Relaxed structures from a DFT study of Zn(iPr)2 adsorbed on bare Cu(111)

They can include metastable forms and reference structures, such as a clean host or a free molecule. Learned potentials proposed many of the starting structures, and made any amorphous part.

A slab (C6Cu108H14Zn), relaxed in r2SCAN+rVV10 with the first 54 atoms held:
129
Lattice="13.0813 0 0 -6.5407 11.3288 0 0 0 30" pbc="T T F"
Cu 2.907 0 5
Cu 7.267 0 5
Cu 11.628 0 5
Cu 0.727 1.259 5
Cu 5.087 1.259 5
Cu 9.448 1.259 5
Cu -1.454 2.518 5
Cu 2.907 2.518 5
Cu 7.267 2.518 5
Cu 0.727 3.776 5
Cu 5.087 3.776 5
Cu 9.448 3.776 5
Cu -1.454 5.035 5
Cu 2.907 5.035 5
Cu 7.267 5.035 5
Cu -3.634 6.294 5
Cu 0.727 6.294 5
Cu 5.087 6.294 5
Cu -1.454 7.553 5
Cu 2.907 7.553 5
Cu 7.267 7.553 5
Cu -3.634 8.811 5
Cu 0.727 8.811 5
Cu 5.087 8.811 5
Cu -5.814 10.07 5
Cu -1.454 10.07 5
Cu 2.907 10.07 5
Cu 1.454 0 7.056
Cu 5.814 0 7.056
Cu 10.174 0 7.056
Cu -0.727 1.259 7.056
Cu 3.634 1.259 7.056
Cu 7.994 1.259 7.056
Cu 1.454 2.518 7.056
Cu 5.814 2.518 7.056
Cu 10.174 2.518 7.056
Cu -0.727 3.776 7.056
Cu 3.634 3.776 7.056
Cu 7.994 3.776 7.056
Cu -2.907 5.035 7.056
Cu 1.454 5.035 7.056
Cu 5.814 5.035 7.056
Cu -0.727 6.294 7.056
Cu 3.634 6.294 7.056
Cu 7.994 6.294 7.056
Cu -2.907 7.553 7.056
Cu 1.454 7.553 7.056
Cu 5.814 7.553 7.056
Cu -5.087 8.811 7.056
Cu -0.727 8.811 7.056
Cu 3.634 8.811 7.056
Cu -2.907 10.07 7.056
Cu 1.454 10.07 7.056
Cu 5.814 10.07 7.056
Cu 2.173 1.246 9.091
Cu 6.535 1.246 9.099
Cu 10.896 1.243 9.095
Cu 0.001 2.523 9.138
Cu 4.357 2.507 9.091
Cu 8.714 2.503 9.1
Cu 2.15 3.765 9.14
Cu 6.536 3.763 9.099
Cu 10.893 3.762 9.096
Cu -0.001 5.005 9.112
Cu 4.352 5.019 9.098
Cu 8.714 5.021 9.098
Cu -2.186 6.282 9.096
Cu 2.178 6.282 9.089
Cu 6.533 6.278 9.099
Cu -0.012 7.545 9.088
Cu 4.356 7.538 9.099
Cu 8.714 7.538 9.1
Cu -2.189 8.799 9.102
Cu 2.173 8.797 9.101
Cu 6.533 8.796 9.099
Cu -4.37 10.057 9.097
Cu -0.007 10.059 9.099
Cu 4.352 10.053 9.097
Cu -2.187 11.318 9.097
Cu 2.175 11.314 9.098
Cu 6.529 11.313 9.09
Cu 0.72 1.205 11.104
Cu 5.084 1.237 11.14
Cu 9.43 1.235 11.14
Cu 2.924 2.481 11.107
Cu 7.257 2.499 11.14
Cu 11.586 2.489 11.127
Cu 5.079 3.757 11.135
Cu 9.429 3.758 11.141
Cu -1.483 5.02 11.127
Cu 2.908 5.032 11.139
Cu 7.254 5.014 11.14
Cu 0.73 6.308 11.087
Cu 5.081 6.277 11.142
Cu 9.427 6.273 11.136
Cu -1.467 7.535 11.142
Cu 2.904 7.54 11.138
Cu 7.255 7.532 11.138
Cu -3.648 8.791 11.134
Cu 0.72 8.807 11.137
Cu 5.077 8.792 11.14
Cu 7.256 10.042 11.139
Cu -1.463 10.053 11.135
Cu 2.9 10.053 11.14
Cu -3.638 11.299 11.134
Cu 0.718 11.312 11.137
Cu 5.074 11.305 11.134
Cu 0.707 3.761 11.339
H 1.157 2.479 13.005
Zn 0.057 5.224 13.205
H -1.876 7.792 13.525
C 0.808 3.308 13.652
H 0.662 8.322 13.678
H -1.17 2.396 13.812
H 2.851 4.034 13.91
H -2.547 6.444 14.441
C -0.373 2.775 14.459
C 1.996 3.724 14.516
C -1.763 7.205 14.45
C -0.365 6.62 14.557
C 0.691 7.717 14.595
H 1.709 7.33 14.689
H -0.048 1.95 15.106
H 2.319 2.882 15.143
H -0.813 3.537 15.112
H 1.751 4.548 15.194
H -1.971 7.897 15.277
H 0.514 8.407 15.431
H -0.298 6.034 15.486

A slab (C6Cu108H14Zn), relaxed in r2SCAN+rVV10 with the first 54 atoms held:
129
Lattice="13.0813 0 0 -6.5407 11.3288 0 0 0 30" pbc="T T F"
Cu 2.907 0 5
Cu 7.267 0 5
Cu 11.628 0 5
Cu 0.727 1.259 5
Cu 5.087 1.259 5
Cu 9.448 1.259 5
Cu -1.454 2.518 5
Cu 2.907 2.518 5
Cu 7.267 2.518 5
Cu 0.727 3.776 5
Cu 5.087 3.776 5
Cu 9.448 3.776 5
Cu -1.454 5.035 5
Cu 2.907 5.035 5
Cu 7.267 5.035 5
Cu -3.634 6.294 5
Cu 0.727 6.294 5
Cu 5.087 6.294 5
Cu -1.454 7.553 5
Cu 2.907 7.553 5
Cu 7.267 7.553 5
Cu -3.634 8.811 5
Cu 0.727 8.811 5
Cu 5.087 8.811 5
Cu -5.814 10.07 5
Cu -1.454 10.07 5
Cu 2.907 10.07 5
Cu 1.454 0 7.056
Cu 5.814 0 7.056
Cu 10.174 0 7.056
Cu -0.727 1.259 7.056
Cu 3.634 1.259 7.056
Cu 7.994 1.259 7.056
Cu 1.454 2.518 7.056
Cu 5.814 2.518 7.056
Cu 10.174 2.518 7.056
Cu -0.727 3.776 7.056
Cu 3.634 3.776 7.056
Cu 7.994 3.776 7.056
Cu -2.907 5.035 7.056
Cu 1.454 5.035 7.056
Cu 5.814 5.035 7.056
Cu -0.727 6.294 7.056
Cu 3.634 6.294 7.056
Cu 7.994 6.294 7.056
Cu -2.907 7.553 7.056
Cu 1.454 7.553 7.056
Cu 5.814 7.553 7.056
Cu -5.087 8.811 7.056
Cu -0.727 8.811 7.056
Cu 3.634 8.811 7.056
Cu -2.907 10.07 7.056
Cu 1.454 10.07 7.056
Cu 5.814 10.07 7.056
Cu 2.174 1.247 9.1
Cu 6.535 1.244 9.1
Cu 10.888 1.243 9.094
Cu -0.008 2.506 9.099
Cu 4.355 2.501 9.099
Cu 8.715 2.507 9.1
Cu 2.18 3.764 9.094
Cu 6.533 3.756 9.093
Cu 10.897 3.767 9.109
Cu -0.007 5.022 9.104
Cu 4.359 5.021 9.097
Cu 8.716 5.028 9.111
Cu -2.191 6.276 9.119
Cu 2.179 6.282 9.095
Cu 6.535 6.281 9.098
Cu -0.009 7.541 9.098
Cu 4.354 7.541 9.099
Cu 8.715 7.539 9.107
Cu -2.186 8.797 9.099
Cu 2.171 8.798 9.101
Cu 6.53 8.805 9.094
Cu -4.37 10.062 9.095
Cu -0.008 10.057 9.1
Cu 4.35 10.057 9.099
Cu -2.187 11.314 9.101
Cu 2.171 11.316 9.1
Cu 6.53 11.32 9.097
Cu 0.719 1.234 11.138
Cu 5.082 1.238 11.139
Cu 9.435 1.24 11.14
Cu 2.906 2.494 11.141
Cu 7.259 2.496 11.14
Cu 11.617 2.475 11.123
Cu 0.745 3.74 11.119
Cu 5.075 3.753 11.139
Cu 9.44 3.759 11.149
Cu 2.904 5.017 11.134
Cu 7.236 5.003 11.12
Cu 0.739 6.292 11.119
Cu 5.07 6.275 11.138
Cu -1.462 7.536 11.148
Cu 2.901 7.539 11.14
Cu 7.228 7.551 11.119
Cu -3.64 8.821 11.122
Cu 0.716 8.797 11.142
Cu 5.068 8.799 11.141
Cu -1.46 10.053 11.143
Cu 2.892 10.055 11.139
Cu 7.254 10.058 11.135
Cu -3.642 11.316 11.141
Cu 0.717 11.311 11.141
Cu 5.074 11.307 11.139
Cu -1.433 5 11.16
Cu 9.41 6.293 11.171
H 8.222 7.008 13.149
H -0.213 4.321 13.175
Zn -2.514 5.69 13.253
C -0.861 4.779 13.941
C 8.903 6.603 13.917
H 0.351 6.598 13.989
H 7.748 4.755 14.073
H -3.191 8.537 14.164
H 11.184 2.889 14.304
C 8.127 5.558 14.713
C -0.041 5.837 14.673
C -3.698 7.777 14.767
C -1.351 3.659 14.856
H 0.819 5.378 15.178
H 7.263 6.016 15.212
H -4.546 8.262 15.266
H -0.502 3.17 15.352
H -0.625 6.354 15.44
H 8.74 5.097 15.494
H -2.01 4.034 15.645
H -3.004 7.458 15.551

A slab (C6Cu108H14Zn), relaxed in r2SCAN+rVV10 with the first 54 atoms held:
129
Lattice="13.0813 0 0 -6.5407 11.3288 0 0 0 30" pbc="T T F"
Cu 2.907 0 5
Cu 7.267 0 5
Cu 11.628 0 5
Cu 0.727 1.259 5
Cu 5.087 1.259 5
Cu 9.448 1.259 5
Cu -1.454 2.518 5
Cu 2.907 2.518 5
Cu 7.267 2.518 5
Cu 0.727 3.776 5
Cu 5.087 3.776 5
Cu 9.448 3.776 5
Cu -1.454 5.035 5
Cu 2.907 5.035 5
Cu 7.267 5.035 5
Cu -3.634 6.294 5
Cu 0.727 6.294 5
Cu 5.087 6.294 5
Cu -1.454 7.553 5
Cu 2.907 7.553 5
Cu 7.267 7.553 5
Cu -3.634 8.811 5
Cu 0.727 8.811 5
Cu 5.087 8.811 5
Cu -5.814 10.07 5
Cu -1.454 10.07 5
Cu 2.907 10.07 5
Cu 1.454 0 7.056
Cu 5.814 0 7.056
Cu 10.174 0 7.056
Cu -0.727 1.259 7.056
Cu 3.634 1.259 7.056
Cu 7.994 1.259 7.056
Cu 1.454 2.518 7.056
Cu 5.814 2.518 7.056
Cu 10.174 2.518 7.056
Cu -0.727 3.776 7.056
Cu 3.634 3.776 7.056
Cu 7.994 3.776 7.056
Cu -2.907 5.035 7.056
Cu 1.454 5.035 7.056
Cu 5.814 5.035 7.056
Cu -0.727 6.294 7.056
Cu 3.634 6.294 7.056
Cu 7.994 6.294 7.056
Cu -2.907 7.553 7.056
Cu 1.454 7.553 7.056
Cu 5.814 7.553 7.056
Cu -5.087 8.811 7.056
Cu -0.727 8.811 7.056
Cu 3.634 8.811 7.056
Cu -2.907 10.07 7.056
Cu 1.454 10.07 7.056
Cu 5.814 10.07 7.056
Cu 2.17 1.246 9.097
Cu 6.534 1.243 9.098
Cu 10.897 1.245 9.096
Cu 0.003 2.519 9.13
Cu 4.357 2.507 9.091
Cu 8.716 2.502 9.101
Cu 2.152 3.763 9.135
Cu 6.539 3.763 9.096
Cu 10.893 3.76 9.087
Cu 0.006 5.005 9.123
Cu 4.356 5.02 9.091
Cu 8.717 5.022 9.104
Cu -2.19 6.288 9.086
Cu 2.169 6.283 9.099
Cu 6.533 6.281 9.098
Cu -0.009 7.538 9.098
Cu 4.352 7.538 9.1
Cu 8.711 7.542 9.099
Cu -2.19 8.802 9.1
Cu 2.171 8.798 9.1
Cu 6.529 8.798 9.098
Cu -4.372 10.058 9.097
Cu -0.008 10.055 9.1
Cu 4.35 10.054 9.099
Cu -2.187 11.317 9.099
Cu 2.173 11.313 9.098
Cu 6.527 11.313 9.092
Cu 0.714 1.206 11.118
Cu 5.086 1.235 11.141
Cu 9.435 1.23 11.137
Cu 2.928 2.478 11.106
Cu 7.257 2.495 11.135
Cu 11.602 2.492 11.133
Cu 5.085 3.758 11.131
Cu 9.433 3.753 11.142
Cu -1.491 5.039 11.087
Cu 2.921 5.04 11.11
Cu 7.255 5.017 11.135
Cu 0.714 6.286 11.141
Cu 5.083 6.279 11.14
Cu 9.425 6.288 11.137
Cu -1.465 7.542 11.133
Cu 2.896 7.54 11.14
Cu 7.252 7.536 11.138
Cu -3.646 8.797 11.137
Cu 0.716 8.794 11.142
Cu 5.074 8.793 11.14
Cu 2.895 10.049 11.141
Cu 7.253 10.041 11.138
Cu -1.463 10.051 11.14
Cu -3.64 11.302 11.137
Cu 0.718 11.307 11.137
Cu 5.071 11.306 11.138
Cu 0.718 3.748 11.331
H 2.027 3.307 13.003
Zn -0.844 3.977 13.207
H 9.067 3.574 13.564
H -3.269 6.057 13.598
C 1.156 3.511 13.656
H 0.734 1.373 13.818
H 1.778 5.587 13.908
C 0.902 2.24 14.464
H 9.933 2.382 14.531
C 9.641 3.435 14.493
C -2.255 4.386 14.547
C 1.519 4.717 14.517
C -2.712 5.837 14.521
H -1.884 6.549 14.569
H 1.768 2.018 15.101
H 0.035 2.33 15.127
H 2.384 4.482 15.152
H 0.704 5.012 15.186
H 8.941 3.623 15.318
H -3.393 6.054 15.354
H -1.703 4.208 15.482

A slab (C6Cu108H14Zn), relaxed in r2SCAN+rVV10 with the first 54 atoms held:
129
Lattice="13.0813 0 0 -6.5407 11.3288 0 0 0 30" pbc="T T F"
Cu 2.907 0 5
Cu 7.267 0 5
Cu 11.628 0 5
Cu 0.727 1.259 5
Cu 5.087 1.259 5
Cu 9.448 1.259 5
Cu -1.454 2.518 5
Cu 2.907 2.518 5
Cu 7.267 2.518 5
Cu 0.727 3.776 5
Cu 5.087 3.776 5
Cu 9.448 3.776 5
Cu -1.454 5.035 5
Cu 2.907 5.035 5
Cu 7.267 5.035 5
Cu -3.634 6.294 5
Cu 0.727 6.294 5
Cu 5.087 6.294 5
Cu -1.454 7.553 5
Cu 2.907 7.553 5
Cu 7.267 7.553 5
Cu -3.634 8.811 5
Cu 0.727 8.811 5
Cu 5.087 8.811 5
Cu -5.814 10.07 5
Cu -1.454 10.07 5
Cu 2.907 10.07 5
Cu 1.454 0 7.056
Cu 5.814 0 7.056
Cu 10.174 0 7.056
Cu -0.727 1.259 7.056
Cu 3.634 1.259 7.056
Cu 7.994 1.259 7.056
Cu 1.454 2.518 7.056
Cu 5.814 2.518 7.056
Cu 10.174 2.518 7.056
Cu -0.727 3.776 7.056
Cu 3.634 3.776 7.056
Cu 7.994 3.776 7.056
Cu -2.907 5.035 7.056
Cu 1.454 5.035 7.056
Cu 5.814 5.035 7.056
Cu -0.727 6.294 7.056
Cu 3.634 6.294 7.056
Cu 7.994 6.294 7.056
Cu -2.907 7.553 7.056
Cu 1.454 7.553 7.056
Cu 5.814 7.553 7.056
Cu -5.087 8.811 7.056
Cu -0.727 8.811 7.056
Cu 3.634 8.811 7.056
Cu -2.907 10.07 7.056
Cu 1.454 10.07 7.056
Cu 5.814 10.07 7.056
Cu 2.168 1.244 9.095
Cu 6.534 1.248 9.099
Cu 10.891 1.24 9.096
Cu -0.008 2.498 9.09
Cu 4.351 2.504 9.098
Cu 8.715 2.504 9.099
Cu 2.184 3.777 9.123
Cu 6.538 3.766 9.092
Cu 10.898 3.762 9.106
Cu -0.009 5.021 9.089
Cu 4.336 5.022 9.13
Cu 8.719 5.022 9.097
Cu -2.183 6.28 9.107
Cu 2.186 6.268 9.12
Cu 6.538 6.279 9.092
Cu -0.009 7.547 9.087
Cu 4.351 7.541 9.099
Cu 8.714 7.539 9.099
Cu -2.191 8.804 9.096
Cu 2.17 8.799 9.096
Cu 6.532 8.797 9.1
Cu -4.372 10.057 9.099
Cu -0.01 10.062 9.099
Cu 4.351 10.056 9.1
Cu -2.191 11.318 9.098
Cu 2.171 11.315 9.1
Cu 6.53 11.312 9.099
Cu 0.712 1.232 11.139
Cu 5.08 1.234 11.138
Cu 9.437 1.237 11.138
Cu 2.897 2.474 11.129
Cu 7.265 2.496 11.14
Cu 11.612 2.482 11.133
Cu 0.702 3.732 11.107
Cu 5.103 3.741 11.111
Cu 9.439 3.755 11.139
Cu 7.265 5.016 11.132
Cu 0.7 6.303 11.093
Cu 5.1 6.293 11.114
Cu 9.438 6.275 11.139
Cu 7.263 7.537 11.14
Cu -1.473 7.551 11.13
Cu 2.897 7.554 11.135
Cu -3.647 8.794 11.138
Cu 0.714 8.803 11.136
Cu 5.078 8.797 11.141
Cu -1.466 10.057 11.139
Cu 2.896 10.056 11.141
Cu 7.255 10.05 11.14
Cu -3.647 11.303 11.139
Cu 0.716 11.311 11.14
Cu 5.075 11.305 11.141
Cu -1.465 5.013 11.152
Cu 2.89 5.016 11.296
H 4.106 4.962 13.056
Zn 1.273 5.07 13.204
H -1.292 4.967 13.432
H 3.292 2.754 13.834
C 3.244 4.936 13.75
H -0.755 7.359 13.852
C -0.483 5.21 14.144
H 3.36 7.094 14.082
C 3.312 3.615 14.51
C 3.365 6.162 14.654
C -0.718 6.624 14.663
H -0.391 3.152 14.883
H 4.241 3.556 15.092
H 2.483 3.498 15.215
H 4.303 6.125 15.223
H -1.671 6.685 15.205
C -0.518 4.17 15.26
H 2.552 6.215 15.386
H 0.068 6.941 15.355
H -1.479 4.207 15.791
H 0.262 4.352 16.005

A slab (C6Cu108H14Zn), relaxed in r2SCAN+rVV10 with the first 54 atoms held:
129
Lattice="13.0813 0 0 -6.5407 11.3288 0 0 0 30" pbc="T T F"
Cu 2.907 0 5
Cu 7.267 0 5
Cu 11.628 0 5
Cu 0.727 1.259 5
Cu 5.087 1.259 5
Cu 9.448 1.259 5
Cu -1.454 2.518 5
Cu 2.907 2.518 5
Cu 7.267 2.518 5
Cu 0.727 3.776 5
Cu 5.087 3.776 5
Cu 9.448 3.776 5
Cu -1.454 5.035 5
Cu 2.907 5.035 5
Cu 7.267 5.035 5
Cu -3.634 6.294 5
Cu 0.727 6.294 5
Cu 5.087 6.294 5
Cu -1.454 7.553 5
Cu 2.907 7.553 5
Cu 7.267 7.553 5
Cu -3.634 8.811 5
Cu 0.727 8.811 5
Cu 5.087 8.811 5
Cu -5.814 10.07 5
Cu -1.454 10.07 5
Cu 2.907 10.07 5
Cu 1.454 0 7.056
Cu 5.814 0 7.056
Cu 10.174 0 7.056
Cu -0.727 1.259 7.056
Cu 3.634 1.259 7.056
Cu 7.994 1.259 7.056
Cu 1.454 2.518 7.056
Cu 5.814 2.518 7.056
Cu 10.174 2.518 7.056
Cu -0.727 3.776 7.056
Cu 3.634 3.776 7.056
Cu 7.994 3.776 7.056
Cu -2.907 5.035 7.056
Cu 1.454 5.035 7.056
Cu 5.814 5.035 7.056
Cu -0.727 6.294 7.056
Cu 3.634 6.294 7.056
Cu 7.994 6.294 7.056
Cu -2.907 7.553 7.056
Cu 1.454 7.553 7.056
Cu 5.814 7.553 7.056
Cu -5.087 8.811 7.056
Cu -0.727 8.811 7.056
Cu 3.634 8.811 7.056
Cu -2.907 10.07 7.056
Cu 1.454 10.07 7.056
Cu 5.814 10.07 7.056
Cu 6.531 1.247 9.099
Cu 10.897 1.243 9.103
Cu 2.189 1.268 9.124
Cu -0.004 2.501 9.096
Cu 4.337 2.502 9.124
Cu 8.718 2.504 9.098
Cu 2.181 3.746 9.128
Cu 6.528 3.759 9.102
Cu 10.894 3.763 9.1
Cu -0.005 5.021 9.097
Cu 4.349 5.018 9.101
Cu 8.713 5.021 9.1
Cu -2.188 6.28 9.101
Cu 2.172 6.273 9.103
Cu 6.535 6.277 9.095
Cu -0.01 7.544 9.098
Cu 4.35 7.539 9.095
Cu 8.712 7.543 9.105
Cu -2.192 8.799 9.102
Cu 2.173 8.8 9.099
Cu 6.531 8.793 9.09
Cu -4.366 10.057 9.074
Cu -0.007 10.058 9.098
Cu 4.357 10.058 9.104
Cu -2.195 11.317 9.104
Cu 2.174 11.316 9.101
Cu 6.533 11.316 9.074
Cu 0.709 1.238 11.118
Cu 5.09 1.225 11.125
Cu 9.441 1.238 11.141
Cu 7.267 2.497 11.132
Cu 11.614 2.498 11.14
Cu 0.695 3.759 11.122
Cu 5.092 3.762 11.131
Cu 9.439 3.757 11.141
Cu -1.469 5.019 11.14
Cu 2.889 5.035 11.135
Cu 7.261 5.016 11.138
Cu 0.706 6.282 11.13
Cu 5.083 6.285 11.126
Cu 9.435 6.274 11.141
Cu -1.468 7.535 11.139
Cu 2.895 7.543 11.133
Cu 7.255 7.528 11.141
Cu 0.715 8.794 11.139
Cu 5.075 8.789 11.14
Cu -1.463 10.046 11.133
Cu 7.249 10.03 11.093
Cu 2.898 10.052 11.142
Cu -3.657 11.291 11.139
Cu 0.723 11.307 11.138
Cu -3.649 8.792 11.153
Cu 5.082 11.307 11.152
Cu 2.927 2.53 11.378
Zn -5.218 11.19 13.107
C 3.129 2.81 13.388
H 2.595 4.935 13.526
H 2.11 2.488 13.641
H 3.975 0.813 13.738
H 4.329 4.61 13.681
H 5.162 2.12 13.761
C 3.332 4.222 13.915
C 4.131 1.858 14.024
H 11.871 0.222 14.67
H -0.316 1.728 14.864
H 3.235 4.229 15.011
H 6.594 9.255 15.041
C -5.623 11.255 15.034
H 4.055 1.915 15.121
C -0.386 0.695 15.214
H 1.74 0.458 15.524
H -4.775 9.285 15.468
C 7.364 9.83 15.566
H 12.403 0.723 16.272
H 7.092 9.83 16.629

The free adsorbate (C6H14Zn), relaxed in r2SCAN+rVV10:
21
C6H14Zn
Zn -0.01 -0.037 -0.004
C -2.16 1.887 0.051
C -1.84 0.442 0.444
C -2.851 -0.523 -0.179
H -3.187 2.154 0.331
H -2.08 2.037 -1.029
H -1.494 2.608 0.531
H -1.922 0.361 1.536
H -2.808 -0.501 -1.272
H -3.878 -0.255 0.102
H -2.688 -1.558 0.133
C 2.207 -1.883 0.108
C 1.823 -0.509 -0.448
C 2.813 0.559 0.022
H 3.236 -2.147 -0.168
H 1.557 -2.68 -0.26
H 2.161 -1.901 1.201
H 1.874 -0.561 -1.544
H 2.799 0.671 1.109
H 2.605 1.541 -0.41
H 3.842 0.293 -0.254

A slab (C6Cu108H14Zn), relaxed in rev-vdW-DF2 with the first 54 atoms held:
129
Lattice="13.2553 0 0 -6.6277 11.4794 0 0 0 30.399" pbc="T T F"
Cu 2.946 0 5.066
Cu 7.364 0 5.066
Cu 11.783 0 5.066
Cu 0.737 1.276 5.066
Cu 5.155 1.276 5.066
Cu 9.574 1.276 5.066
Cu -1.473 2.551 5.066
Cu 2.946 2.551 5.066
Cu 7.364 2.551 5.066
Cu 0.737 3.826 5.066
Cu 5.155 3.826 5.066
Cu 9.574 3.826 5.066
Cu -1.473 5.102 5.066
Cu 2.946 5.102 5.066
Cu 7.364 5.102 5.066
Cu -3.682 6.378 5.066
Cu 0.737 6.378 5.066
Cu 5.155 6.378 5.066
Cu -1.473 7.654 5.066
Cu 2.946 7.654 5.066
Cu 7.364 7.654 5.066
Cu -3.682 8.928 5.066
Cu 0.737 8.928 5.066
Cu 5.155 8.928 5.066
Cu -5.891 10.204 5.066
Cu -1.473 10.204 5.066
Cu 2.946 10.204 5.066
Cu 1.473 0 7.15
Cu 5.891 0 7.15
Cu 10.309 0 7.15
Cu -0.737 1.276 7.15
Cu 3.682 1.276 7.15
Cu 8.1 1.276 7.15
Cu 1.473 2.551 7.15
Cu 5.891 2.551 7.15
Cu 10.309 2.551 7.15
Cu -0.737 3.826 7.15
Cu 3.682 3.826 7.15
Cu 8.1 3.826 7.15
Cu -2.946 5.102 7.15
Cu 1.473 5.102 7.15
Cu 5.891 5.102 7.15
Cu -0.737 6.378 7.15
Cu 3.682 6.378 7.15
Cu 8.1 6.378 7.15
Cu -2.946 7.654 7.15
Cu 1.473 7.654 7.15
Cu 5.891 7.654 7.15
Cu -5.155 8.928 7.15
Cu -0.737 8.928 7.15
Cu 3.682 8.928 7.15
Cu -2.946 10.204 7.15
Cu 1.473 10.204 7.15
Cu 5.891 10.204 7.15
Cu 2.196 1.258 9.215
Cu 6.619 1.255 9.217
Cu 11.04 1.258 9.216
Cu -0.001 2.548 9.247
Cu 4.414 2.536 9.209
Cu 8.828 2.53 9.218
Cu 6.623 3.809 9.216
Cu 11.037 3.806 9.208
Cu 0.002 5.069 9.242
Cu 4.412 5.083 9.21
Cu 8.83 5.085 9.22
Cu -2.22 6.364 9.208
Cu 2.196 6.362 9.217
Cu 6.618 6.361 9.217
Cu -0.011 7.634 9.217
Cu 4.407 7.635 9.219
Cu 8.826 7.638 9.218
Cu -2.221 8.914 9.219
Cu 2.198 8.91 9.219
Cu 6.614 8.911 9.218
Cu -4.431 10.188 9.217
Cu -0.011 10.185 9.219
Cu 4.406 10.185 9.219
Cu -2.219 11.463 9.219
Cu 2.2 11.46 9.217
Cu 6.612 11.459 9.211
Cu 2.178 3.809 9.25
Cu -1.513 5.095 11.249
Cu 0.721 1.22 11.267
Cu 5.149 1.245 11.29
Cu 9.557 1.241 11.285
Cu 2.961 2.506 11.253
Cu 7.349 2.522 11.284
Cu 11.755 2.519 11.287
Cu 5.148 3.801 11.282
Cu 9.553 3.796 11.281
Cu 2.954 5.097 11.257
Cu 7.348 5.076 11.285
Cu 0.72 6.361 11.29
Cu 5.147 6.355 11.289
Cu 9.548 6.362 11.284
Cu -1.489 7.633 11.283
Cu 2.93 7.632 11.29
Cu 7.346 7.629 11.288
Cu -3.698 8.906 11.288
Cu 0.721 8.903 11.291
Cu 5.138 8.903 11.29
Cu -1.487 10.177 11.289
Cu 2.93 10.175 11.291
Cu 7.347 10.17 11.289
Cu -3.693 11.447 11.287
Cu 0.724 11.45 11.286
Cu 5.136 11.451 11.289
Cu 0.723 3.794 11.461
H 2.036 3.398 13.212
Zn -0.814 4.016 13.416
H 9.26 3.507 13.783
H -3.308 6.05 13.819
C 1.191 3.575 13.912
H 0.804 1.421 14.065
H 1.761 5.678 14.153
C 0.984 2.292 14.716
C 9.844 3.396 14.717
C -2.748 5.83 14.749
H 10.174 2.347 14.767
C -2.255 4.387 14.766
C 1.55 4.789 14.767
H -1.93 6.565 14.814
H 1.886 2.074 15.32
H 0.138 2.365 15.421
H 2.455 4.575 15.368
H 0.75 5.054 15.48
H 9.136 3.569 15.55
H -3.443 6.022 15.588
H -1.681 4.219 15.699

A slab (C6Cu108H14Zn), relaxed in vdW-DF2 with the first 54 atoms held:
129
Lattice="13.7917 0 0 -6.8958 11.9439 0 0 0 31.629" pbc="T T F"
Cu 3.065 0 5.271
Cu 7.662 0 5.271
Cu 12.259 0 5.271
Cu 0.766 1.327 5.271
Cu 5.363 1.327 5.271
Cu 9.961 1.327 5.271
Cu -1.533 2.655 5.271
Cu 3.065 2.655 5.271
Cu 7.662 2.655 5.271
Cu 0.767 3.981 5.271
Cu 5.363 3.981 5.271
Cu 9.961 3.981 5.271
Cu -1.533 5.308 5.271
Cu 3.065 5.308 5.271
Cu 7.662 5.308 5.271
Cu -3.831 6.636 5.271
Cu 0.766 6.636 5.271
Cu 5.363 6.636 5.271
Cu -1.533 7.963 5.271
Cu 3.065 7.963 5.271
Cu 7.662 7.963 5.271
Cu -3.831 9.289 5.271
Cu 0.767 9.289 5.271
Cu 5.363 9.289 5.271
Cu -6.13 10.617 5.271
Cu -1.533 10.617 5.271
Cu 3.065 10.617 5.271
Cu 1.533 0 7.439
Cu 6.13 0 7.439
Cu 10.726 0 7.439
Cu -0.766 1.327 7.439
Cu 3.831 1.327 7.439
Cu 8.428 1.327 7.439
Cu 1.533 2.655 7.439
Cu 6.13 2.655 7.439
Cu 10.726 2.655 7.439
Cu -0.766 3.981 7.439
Cu 3.831 3.981 7.439
Cu 8.428 3.981 7.439
Cu -3.065 5.308 7.439
Cu 1.533 5.308 7.439
Cu 6.13 5.308 7.439
Cu -0.767 6.636 7.439
Cu 3.831 6.636 7.439
Cu 8.428 6.636 7.439
Cu -3.065 7.963 7.439
Cu 1.533 7.963 7.439
Cu 6.13 7.963 7.439
Cu -5.363 9.289 7.439
Cu -0.767 9.289 7.439
Cu 3.831 9.289 7.439
Cu -3.065 10.617 7.439
Cu 1.533 10.617 7.439
Cu 6.13 10.617 7.439
Cu 2.281 1.299 9.585
Cu 6.88 1.297 9.588
Cu 11.48 1.302 9.589
Cu -0.012 2.635 9.603
Cu 4.586 2.628 9.581
Cu 9.18 2.623 9.587
Cu 2.269 3.954 9.607
Cu 6.883 3.953 9.587
Cu 11.48 3.955 9.593
Cu -0.014 5.276 9.602
Cu 4.585 5.281 9.582
Cu 9.18 5.28 9.586
Cu -2.31 6.603 9.592
Cu 2.28 6.611 9.586
Cu 6.88 6.609 9.588
Cu -0.015 7.935 9.586
Cu 4.58 7.935 9.59
Cu 9.179 7.938 9.585
Cu -2.315 9.262 9.587
Cu 2.282 9.262 9.59
Cu 6.878 9.262 9.589
Cu -4.615 10.591 9.588
Cu -0.016 10.588 9.59
Cu 4.58 10.589 9.59
Cu -2.315 11.917 9.589
Cu 2.283 11.915 9.589
Cu 6.875 11.913 9.582
Cu 0.742 1.265 11.726
Cu 9.937 1.282 11.748
Cu 3.063 2.6 11.718
Cu 7.636 2.61 11.747
Cu 5.344 3.941 11.747
Cu 9.925 3.937 11.735
Cu 3.06 5.285 11.72
Cu 7.635 5.268 11.746
Cu 5.345 6.598 11.75
Cu 9.928 6.603 11.73
Cu -1.553 7.93 11.737
Cu 7.637 7.923 11.749
Cu -3.855 9.252 11.745
Cu -1.556 10.577 11.75
Cu 0.744 11.901 11.748
Cu 5.345 1.283 11.751
Cu 12.231 2.605 11.758
Cu 0.735 3.944 11.813
Cu -1.563 5.269 11.771
Cu 0.744 6.604 11.753
Cu 3.041 7.926 11.752
Cu 0.743 9.25 11.752
Cu 5.338 9.25 11.75
Cu 3.041 10.576 11.751
Cu 7.637 10.571 11.75
Cu -3.853 11.899 11.75
Cu 5.337 11.902 11.751
H 2.064 3.347 14.006
Zn -0.481 4.448 14.162
H 9.992 4.159 14.399
H -3.027 6.711 14.359
C 1.378 3.661 14.795
H 0.6 1.622 15.04
H 2.346 5.625 14.966
C 10.543 4.079 15.344
C -2.481 6.51 15.288
H -1.634 7.201 15.324
C -2.047 5.039 15.377
H 10.84 3.032 15.46
C 1.008 2.435 15.648
C 2.035 4.793 15.605
H 9.831 4.313 16.149
H 2.932 4.423 16.122
H -3.157 6.769 16.116
H 1.898 2.045 16.164
H -1.517 4.895 16.331
H 0.271 2.677 16.423
H 1.366 5.193 16.374
